Relaxed structures: Pm-3m SrZrO3(110) on P-3m1 SrMg2Sb2(0001)

4 cells of SrZrO3(110) on 5 of SrMg2Sb2(0001), with [001] along [1-100]; the film is strained by +0.6% and −1.4% in the plane and +0.2% along its normal. The learned potential PET-MAD placed the film on the substrate, for up to three pairs of terminations. DFT then relaxed up to 6 Å on each side of the interface, with the rest of the substrate held and the rest of the film rigid, and the same atoms of each slab alone.

The interface (30 Mg, 84 O, 30 Sb, 43 Sr and 28 Zr atoms), relaxed in r2SCAN+rVV10:
215
Lattice="0 8.1642 0 -11.784 -4.0821 0 0 0 56" pbc="T T F"
Mg -9.431 -2.717 6.772
Mg -7.074 1.365 6.772
Mg -2.361 1.365 6.772
Mg -4.717 5.447 6.772
Mg -0.004 5.447 6.772
Sb -7.072 -1.358 7.327
Sb -9.429 2.724 7.327
Sb -4.715 2.724 7.327
Sb -0.002 2.724 7.327
Sb -2.359 6.806 7.327
Sr -11.782 -4.08 9.434
Sr -9.425 0.002 9.434
Sr -4.711 0.002 9.434
Sr -7.068 4.084 9.434
Sr -2.354 4.084 9.434
Sb -9.427 -2.721 11.424
Sb -7.07 1.361 11.424
Sb -2.357 1.361 11.424
Sb -4.714 5.443 11.424
Sb 0 5.443 11.424
Mg -7.07 -1.361 12.321
Mg -9.427 2.721 12.321
Mg -4.714 2.721 12.321
Mg 0 2.721 12.321
Mg -2.357 6.804 12.321
Mg -9.427 -2.721 14.325
Mg -7.07 1.361 14.325
Mg -2.357 1.361 14.325
Mg -4.714 5.443 14.325
Mg 0 5.443 14.325
Sb -7.07 -1.361 15.221
Sb -9.427 2.721 15.221
Sb -4.714 2.721 15.221
Sb 0 2.721 15.221
Sb -2.357 6.804 15.221
Sr -9.427 0 17.235
Sr -4.714 0 17.235
Sr 0 0 17.235
Sr -7.07 4.082 17.235
Sr -2.357 4.082 17.235
Sb -9.427 -2.721 19.248
Sb -7.07 1.361 19.248
Sb -2.357 1.361 19.248
Sb -4.714 5.443 19.248
Sb 0 5.443 19.248
Mg -7.07 -1.361 20.145
Mg -9.427 2.721 20.145
Mg -4.714 2.721 20.145
Mg 0 2.721 20.145
Mg -2.357 6.804 20.145
Mg -9.427 -2.721 22.149
Mg -7.07 1.361 22.149
Mg -2.357 1.361 22.149
Mg -4.714 5.443 22.149
Mg 0 5.443 22.149
Sb -7.07 -1.361 23.045
Sb -9.427 2.721 23.045
Sb -4.714 2.721 23.045
Sb 0 2.721 23.045
Sb -2.357 6.804 23.045
Sr -9.463 0.034 25.032
Sr -4.635 0.074 25.027
Sr -7.085 3.982 24.977
Sr -0.08 -0.022 25.123
Sr -2.305 4.086 25.1
Sb -4.794 5.41 26.686
Sb -9.346 -2.789 26.842
Sb -2.192 1.43 27.238
Mg -7.047 -1.427 27.436
Sb -0.412 5.572 27.508
Sb -7.111 1.377 27.74
Mg -11.331 -1.22 27.945
Mg -4.498 2.887 27.899
Mg -9.728 2.813 27.964
Mg -3.03 7.008 28.038
O -10.358 -1.07 29.683
O -4.005 -1.097 29.793
O -4.212 3.073 29.801
O -9.967 3.024 29.877
Sr -8.842 -3.059 30.616
O -6.305 5.067 30.602
Sr -8.963 0.894 30.709
Sr -2.941 1.009 30.692
O -0.349 0.919 30.812
Sr -2.987 5.008 30.846
Zr -5.715 -1.095 30.862
Zr -11.698 2.995 30.887
Zr -5.85 3.019 30.912
Zr -11.768 -1.132 31.046
O -11.739 0.941 31.317
O -5.649 0.942 31.27
O -7.703 -1.002 31.894
O -7.744 2.903 31.907
O -1.92 3.006 31.908
O -1.839 7.044 31.936
O -4.72 -1.474 32.516
O -4.772 3.339 32.547
O -10.593 -1.405 32.57
O -10.66 3.216 32.575
Zr -8.838 3.001 33.64
Zr -8.807 -1.1 33.66
O -8.991 0.945 33.679
O -3.09 0.95 33.652
Zr -2.96 3.023 33.691
Zr -2.934 7.043 33.657
Sr -5.748 0.955 33.797
O -8.625 5.028 33.802
O -2.731 5.028 33.848
Sr -11.726 -3.173 33.922
Sr -11.698 1.005 33.858
Sr -5.937 5.038 33.928
O -10.303 -1.093 35.168
O -7.357 -1.093 35.168
O -4.411 -1.093 35.168
O -10.303 2.989 35.168
O -7.357 2.989 35.168
O -4.411 2.989 35.168
O -1.465 2.989 35.168
O -1.465 7.071 35.168
O -11.776 -3.134 36.635
Zr -11.776 -1.093 36.635
Zr -5.884 -1.093 36.635
O -11.776 0.948 36.635
Sr -8.83 0.948 36.635
O -5.884 0.948 36.635
Sr -2.938 0.948 36.635
Zr -11.776 2.989 36.635
Zr -5.884 2.989 36.635
Sr -8.83 5.03 36.635
O -5.884 5.03 36.635
Sr -2.938 5.03 36.635
O -10.303 -1.093 38.101
O -7.357 -1.093 38.101
O -4.411 -1.093 38.101
O -10.303 2.989 38.101
O -7.357 2.989 38.101
O -4.411 2.989 38.101
O -1.465 2.989 38.101
O -1.465 7.071 38.101
Sr -11.776 -3.134 39.568
Zr -8.83 -1.093 39.568
Sr -11.776 0.948 39.568
O -8.83 0.948 39.568
Sr -5.884 0.948 39.568
O -2.938 0.948 39.568
Zr -8.83 2.989 39.568
Zr -2.938 2.989 39.568
O -8.83 5.03 39.568
Sr -5.884 5.03 39.568
O -2.938 5.03 39.568
Zr -2.938 7.071 39.568
O -10.303 -1.093 41.034
O -7.357 -1.093 41.034
O -4.411 -1.093 41.034
O -10.303 2.989 41.034
O -7.357 2.989 41.034
O -4.411 2.989 41.034
O -1.465 2.989 41.034
O -1.465 7.071 41.034
O -11.776 -3.134 42.5
Zr -11.776 -1.093 42.5
Zr -5.884 -1.093 42.5
O -11.776 0.948 42.5
Sr -8.83 0.948 42.5
O -5.884 0.948 42.5
Sr -2.938 0.948 42.5
Zr -11.776 2.989 42.5
Zr -5.884 2.989 42.5
Sr -8.83 5.03 42.5
O -5.884 5.03 42.5
Sr -2.938 5.03 42.5
O -10.303 -1.093 43.967
O -7.357 -1.093 43.967
O -4.411 -1.093 43.967
O -10.303 2.989 43.967
O -7.357 2.989 43.967
O -4.411 2.989 43.967
O -1.465 2.989 43.967
O -1.465 7.071 43.967
Sr -11.608 -3.132 45.277
Sr -11.608 0.95 45.277
Sr -5.716 0.95 45.277
Sr -5.716 5.032 45.277
O -8.948 0.95 45.44
O -3.056 0.95 45.44
O -8.948 5.032 45.44
O -3.056 5.032 45.44
Zr -8.787 -1.091 45.486
Zr -8.787 2.991 45.486
Zr -2.895 2.991 45.486
Zr -2.895 7.073 45.486
O -10.671 -1.093 46.584
O -4.779 -1.093 46.584
O -10.671 2.989 46.584
O -4.779 2.989 46.584
O -7.621 -1.091 47.144
O -7.621 2.991 47.144
O -1.729 2.991 47.144
O -1.729 7.073 47.144
Zr -11.546 -1.091 48.347
Zr -5.654 -1.091 48.347
Zr -11.546 2.991 48.347
Zr -5.654 2.991 48.347
Sr -8.676 0.953 48.389
Sr -2.784 0.953 48.389
Sr -8.676 5.035 48.389
Sr -2.784 5.035 48.389
O -6.147 0.951 48.6
O -0.255 0.951 48.6
O -6.147 5.033 48.6
O -0.255 5.033 48.6
O -9.844 -1.091 49.244
O -3.952 -1.091 49.244
O -9.844 2.991 49.244
O -3.952 2.991 49.244

The strained slab of Pm-3m SrZrO3(110) alone (84 O, 28 Sr and 28 Zr atoms), relaxed in r2SCAN+rVV10:
140
Lattice="0 8.1642 0 -11.784 -4.0821 0 0 0 33.6" pbc="T T F"
O -9.864 -1.09 7.13
O -3.972 -1.091 7.131
O -9.864 2.991 7.13
O -3.972 2.991 7.13
O -6.165 0.95 7.774
O -0.273 0.95 7.771
O -6.166 5.032 7.771
O -0.273 5.032 7.773
Zr -11.567 -1.091 8.022
Zr -5.675 -1.091 8.022
Sr -8.69 0.95 7.977
Sr -2.798 0.95 7.976
Zr -11.567 2.991 8.022
Zr -5.675 2.992 8.022
Sr -8.69 5.032 7.975
Sr -2.798 5.032 7.976
O -7.625 -1.091 9.235
O -7.625 2.992 9.235
O -1.733 2.991 9.235
O -1.733 7.073 9.235
O -10.683 -1.092 9.782
O -4.791 -1.093 9.782
O -10.683 2.992 9.782
O -4.791 2.993 9.782
Zr -8.811 -1.092 10.887
O -8.96 0.95 10.919
O -3.068 0.95 10.919
Zr -8.811 2.991 10.887
Zr -2.919 2.991 10.887
O -8.959 5.032 10.921
O -3.066 5.032 10.921
Zr -2.919 7.073 10.887
Sr -11.642 -3.132 11.082
Sr -11.643 0.95 11.081
Sr -5.75 0.95 11.081
Sr -5.75 5.032 11.082
O -10.325 -1.092 12.402
O -7.378 -1.092 12.402
O -4.433 -1.092 12.402
O -10.325 2.99 12.402
O -7.378 2.99 12.402
O -4.433 2.99 12.402
O -1.486 2.99 12.402
O -1.486 7.072 12.402
Zr -5.906 -1.092 13.868
Sr -8.851 0.949 13.868
O -5.906 0.949 13.868
Sr -2.959 0.949 13.868
O -0.014 0.949 13.868
Zr -5.906 2.99 13.868
Zr -0.014 2.99 13.868
Sr -8.851 5.031 13.868
O -5.906 5.031 13.868
Sr -2.959 5.031 13.868
O -0.014 5.031 13.868
Zr -0.014 7.072 13.868
O -10.325 -1.092 15.334
O -7.378 -1.092 15.334
O -4.433 -1.092 15.334
O -10.325 2.99 15.334
O -7.378 2.99 15.334
O -4.433 2.99 15.334
O -1.486 2.99 15.334
O -1.486 7.072 15.334
Zr -8.851 -1.092 16.801
O -8.851 0.949 16.801
Sr -5.906 0.949 16.801
O -2.959 0.949 16.801
Sr -0.014 0.949 16.801
Zr -8.851 2.99 16.801
Zr -2.959 2.99 16.801
O -8.851 5.031 16.801
Sr -5.906 5.031 16.801
O -2.959 5.031 16.801
Sr -0.014 5.031 16.801
Zr -2.959 7.072 16.801
O -10.325 -1.092 18.267
O -7.378 -1.092 18.267
O -4.433 -1.092 18.267
O -10.325 2.99 18.267
O -7.378 2.99 18.267
O -4.433 2.99 18.267
O -1.486 2.99 18.267
O -1.486 7.072 18.267
Zr -5.906 -1.092 19.733
Sr -8.851 0.949 19.733
O -5.906 0.949 19.733
Sr -2.959 0.949 19.733
O -0.014 0.949 19.733
Zr -5.906 2.99 19.733
Zr -0.014 2.99 19.733
Sr -8.851 5.031 19.733
O -5.906 5.031 19.733
Sr -2.959 5.031 19.733
O -0.014 5.031 19.733
Zr -0.014 7.072 19.733
O -10.325 -1.092 21.2
O -7.378 -1.092 21.2
O -4.433 -1.092 21.2
O -10.325 2.99 21.2
O -7.378 2.99 21.2
O -4.433 2.99 21.2
O -1.486 2.99 21.2
O -1.486 7.072 21.2
Sr -11.629 -3.131 22.51
Sr -11.629 0.951 22.51
Sr -5.737 0.951 22.51
Sr -5.737 5.033 22.51
Zr -8.809 -1.09 22.719
O -8.969 0.951 22.673
O -3.077 0.951 22.673
Zr -8.809 2.992 22.719
Zr -2.917 2.992 22.719
O -8.969 5.033 22.673
O -3.077 5.033 22.673
Zr -2.917 7.074 22.719
O -10.693 -1.091 23.817
O -4.801 -1.091 23.817
O -10.693 2.991 23.817
O -4.801 2.991 23.817
O -7.643 -1.09 24.377
O -7.643 2.992 24.377
O -1.751 2.992 24.377
O -1.751 7.075 24.377
Zr -11.567 -1.09 25.58
Zr -5.676 -1.09 25.58
Sr -8.698 0.954 25.623
Sr -2.806 0.954 25.623
Zr -11.567 2.992 25.58
Zr -5.676 2.992 25.58
Sr -8.698 5.036 25.623
Sr -2.806 5.036 25.623
O -6.169 0.952 25.833
O -0.277 0.952 25.833
O -6.169 5.034 25.833
O -0.277 5.034 25.833
O -9.866 -1.09 26.477
O -3.974 -1.09 26.477
O -9.866 2.993 26.477
O -3.974 2.993 26.477
